Relaxed structures from a DFT study of a free-standing (001) film of 5 cation layers cut from α-PbO2-type (Pbcn) TiO2; indexed on a 4.5 × 5.5 × 4.9 Å cell, bare

They can include metastable forms, forms that only their symmetry keeps from distorting, and reference structures, such as a clean host or a free molecule. Many lattices were held, and may come from another functional. Learned potentials proposed many of the starting structures, and made any amorphous part.

A film (20 O and 10 Ti atoms), relaxed in r2SCAN+rVV10:
30
Lattice="4.5346 0 0 0 5.4975 0 0 0 25.3" pbc="T T F"
O 3.48 2.265 6.982
O 3.328 5.015 6.987
Ti 4.309 0.888 7.807
Ti 2.502 3.634 7.806
O 1.291 2.054 8.522
O 0.982 4.803 8.521
O 3.5 0.698 9.423
O 3.312 3.445 9.422
Ti 2.175 1.85 10.181
Ti 0.101 4.599 10.179
O 1.046 0.642 11.025
O 1.231 3.391 11.024
O 3.308 2.099 11.822
O 3.501 4.847 11.82
Ti 2.272 3.742 12.65
Ti 0.005 0.993 12.65
O 1.233 2.099 13.48
O 1.04 4.848 13.478
O 3.498 0.642 14.276
O 3.313 3.391 14.275
Ti 2.368 1.85 15.121
Ti 4.442 4.599 15.119
O 1.044 0.697 15.878
O 1.232 3.446 15.877
O 3.249 2.054 16.779
O 3.558 4.803 16.778
Ti 0.234 0.886 17.495
Ti 2.041 3.637 17.493
O 1.06 2.266 18.313
O 1.213 5.014 18.318
